Relaxed structures: Si0.84375Ge0.15625/Si0.25Ge0.75 on Si0.25Ge0.75(001)

Each layer is strained to the substrate's lattice, and an alloy is one quasirandom cell.

A superlattice of the two layers (Ge46Si50), relaxed in r2SCAN:
96
Lattice="7.9139 0 0 0 7.9139 0 0 0 32.8306" pbc="T T T"
Ge 3.96 0.029 0.695
Si 3.935 3.929 0.668
Si 0.021 3.958 0.697
Si 7.911 7.913 0.723
Si 1.962 0.001 2.047
Ge 5.927 3.945 2.031
Si 1.985 3.953 2.022
Si 5.953 0.008 2.056
Si 2.005 5.932 3.349
Si 1.975 1.98 3.366
Si 5.938 1.956 3.399
Si 5.909 5.955 3.369
Si 0.005 1.978 4.705
Si 3.951 1.974 4.7
Ge 0.003 5.935 4.704
Si 3.954 5.939 4.707
Si 3.953 0.005 6.033
Si 0 3.928 6.044
Si 3.957 3.951 6.027
Si 0.004 0.028 6.051
Si 1.981 0.01 7.363
Si 5.933 0.011 7.363
Si 1.977 3.946 7.355
Si 5.937 3.946 7.356
Si 1.978 1.979 8.698
Si 5.936 1.983 8.705
Si 1.973 5.935 8.651
Si 5.941 5.931 8.658
Si 0.004 1.976 10.036
Si 3.953 2 10.013
Ge 0.005 5.938 10.035
Ge 3.952 5.911 10.01
Si 0.002 0.027 11.396
Ge 3.956 0.031 11.39
Si 0.025 3.93 11.376
Si 3.931 3.926 11.37
Si 1.957 0.013 12.738
Si 5.958 0.01 12.735
Si 1.981 3.942 12.719
Ge 5.933 3.943 12.716
Si 1.998 5.934 14.028
Si 5.917 5.957 14.049
Si 1.975 1.978 14.076
Si 5.939 1.954 14.085
Si 3.961 1.971 15.391
Si 7.91 1.976 15.398
Ge 0.004 5.938 15.388
Si 3.954 5.942 15.369
Ge 3.964 3.962 16.742
Ge 7.913 0.029 16.795
Ge 7.908 3.928 16.777
Ge 3.959 7.908 16.76
Ge 1.989 0.013 18.195
Ge 1.985 3.946 18.171
Ge 5.93 3.978 18.196
Ge 5.926 7.896 18.217
Ge 2.007 1.988 19.625
Ge 5.907 1.992 19.62
Ge 1.974 5.929 19.576
Si 5.938 5.926 19.585
Si 3.96 2.013 21.01
Ge 7.911 1.986 21.032
Ge 3.979 5.903 20.963
Ge 7.89 5.929 20.988
Ge 3.965 0.017 22.338
Si 3.939 3.945 22.363
Si 0.016 3.972 22.39
Si 7.905 7.9 22.365
Si 1.984 3.965 23.706
Ge 5.928 3.987 23.734
Ge 1.958 7.907 23.727
Ge 5.955 7.884 23.756
Ge 1.974 2.011 25.108
Ge 5.94 1.984 25.13
Ge 2.005 5.904 25.127
Si 5.91 5.93 25.148
Ge -0.001 1.989 26.542
Ge 3.958 1.984 26.533
Si 3.98 5.93 26.503
Ge 7.889 5.926 26.511
Ge 3.969 3.995 27.921
Ge 3.964 7.877 27.906
Ge 7.908 7.908 27.939
Ge 7.904 3.965 27.954
Ge 1.985 3.967 29.34
Ge 1.989 7.905 29.333
Ge 5.931 3.987 29.377
Ge 5.926 7.886 29.369
Ge 2.007 1.976 30.753
Ge 5.909 1.98 30.773
Ge 1.974 5.94 30.758
Si 5.939 5.935 30.765
Si 3.951 1.998 32.149
Ge 3.981 5.914 32.143
Ge 0.007 1.973 32.173
Ge 7.889 5.941 32.168
